Relaxed surfaces of YSbSe3 (Pnma)

Miller indices refer to the conventional cell with roughly a = 10.2 Å, b = 4.0 Å, c = 13.3 Å. A slab's termination, or an adsorbate's site, needn't be the most stable one. Unless it was free, the lattice is the bulk crystal's, which may come from another functional.

A (001) slab (4 Sb, 12 Se and 4 Y atoms), relaxed in r2SCAN+rVV10:
20
Lattice="3.9848 0 0 0 10.3632 0 0 0 27.4539" pbc="T T F"
Se 2.989 6.987 7.322
Se 0.996 0.011 8.512
Sb 0.996 5.592 8.498
Y 2.989 8.785 9.591
Se 2.989 3.629 10.064
Y 0.996 1.646 10.728
Se 0.996 6.925 10.717
Se 2.989 0.082 11.91
Sb 2.989 4.708 12.57
Se 0.996 3.085 13.302
Se 0.996 8.267 14.152
Sb 2.989 9.889 14.884
Se 2.989 5.264 15.544
Se 0.996 1.743 16.737
Y 0.996 6.828 16.726
Se 2.989 8.81 17.389
Y 2.989 3.604 17.863
Se 0.996 5.193 18.942
Sb 0.996 0.411 18.956
Se 2.989 1.805 20.131

A (103) slab (12 Sb, 36 Se and 12 Y atoms), relaxed in r2SCAN+rVV10 with the first 34 atoms held:
60
Lattice="3.9848 0 0 0 33.7234 0 0 0 30.9614" pbc="T T F"
Sb 0.996 5.959 11.811
Y 0.996 1.449 12.44
Se 2.989 3.505 12.43
Se 2.989 12.859 12.832
Se 0.996 15.996 12.863
Se 2.989 33.331 13.062
Se 2.989 20.004 13.295
Se 0.996 23.274 13.652
Se 0.996 9.946 13.884
Se 2.989 27.281 14.083
Se 0.996 30.418 14.114
Se 0.996 6.049 14.516
Y 2.989 8.105 14.506
Sb 2.989 3.595 15.136
Y 2.989 24.706 15.128
Se 0.996 1.825 15.281
Sb 0.996 21.278 15.481
Sb 2.989 31.553 15.481
Se 2.989 17.283 15.68
Sb 0.996 15.513 15.826
Y 0.996 28.125 15.834
Se 2.989 13.059 16.445
Y 0.996 11.003 16.455
Se 2.989 22.413 16.847
Se 0.996 25.55 16.878
Se 2.989 9.162 17.077
Se 2.989 29.557 17.31
Se 0.996 32.827 17.667
Se 0.996 19.5 17.899
Se 2.989 3.112 18.098
Se 0.996 6.249 18.129
Se 0.996 15.602 18.531
Y 2.989 17.659 18.521
Sb 2.989 13.149 19.151
Se 2.989 31.643 7.494
Sb 0.996 29.998 8.182
Se 0.996 13.722 9.577
Se 0.996 0.622 9.792
Se 2.989 17.685 9.91
Se 0.996 21.016 10.047
Y 2.989 32.513 10.367
Se 0.996 30.374 10.67
Y 2.989 15.202 11.045
Sb 0.996 11.86 11.366
Se 2.989 7.741 11.559
Y 0.996 18.586 11.603
Sb 2.989 21.984 11.592
Y 2.989 0.522 19.358
Se 0.996 11.367 19.402
Sb 0.996 30.847 19.369
Sb 2.989 7.248 19.595
Y 0.996 3.906 19.916
Se 2.989 22.457 20.291
Y 0.996 20.318 20.594
Se 2.989 31.815 20.914
Se 0.996 1.422 21.051
Se 2.989 18.485 21.169
Se 2.989 5.386 21.385
Sb 2.989 22.833 22.78
Se 0.996 21.188 23.467

A (001) slab (8 Sb, 24 Se and 8 Y atoms), relaxed in r2SCAN+rVV10 with the first 22 atoms held:
40
Lattice="3.9848 0 0 0 10.3632 0 0 0 40.5192" pbc="T T F"
Se 0.996 3.161 13.271
Se 0.996 8.342 14.183
Sb 2.989 9.918 15.003
Se 2.989 5.439 15.37
Se 0.996 1.577 16.524
Y 0.996 6.895 16.656
Y 2.989 3.468 17.33
Se 2.989 8.787 17.462
Se 0.996 4.925 18.617
Sb 0.996 0.445 18.984
Se 2.989 2.021 19.804
Se 2.989 7.202 20.715
Sb 0.996 5.627 21.535
Se 0.996 10.106 21.902
Se 2.989 3.605 23.057
Y 2.989 8.65 23.189
Y 0.996 1.713 23.863
Se 0.996 6.758 23.995
Se 2.989 0.257 25.15
Sb 2.989 4.736 25.516
Se 0.996 3.161 26.337
Se 0.996 8.342 27.248
Se 2.989 7.041 7.305
Sb 0.996 5.626 8.447
Se 0.996 0.024 8.51
Y 2.989 8.82 9.605
Se 2.989 3.609 9.969
Y 0.996 1.648 10.741
Se 0.996 6.924 10.691
Se 2.989 0.104 11.921
Sb 2.989 4.741 12.416
Sb 2.989 9.923 28.103
Se 2.989 5.286 28.599
Se 0.996 1.742 29.829
Y 0.996 6.83 29.779
Se 2.989 8.791 30.55
Y 2.989 3.639 30.914
Se 0.996 5.206 32.01
Sb 0.996 0.445 32.073
Se 2.989 1.86 33.214
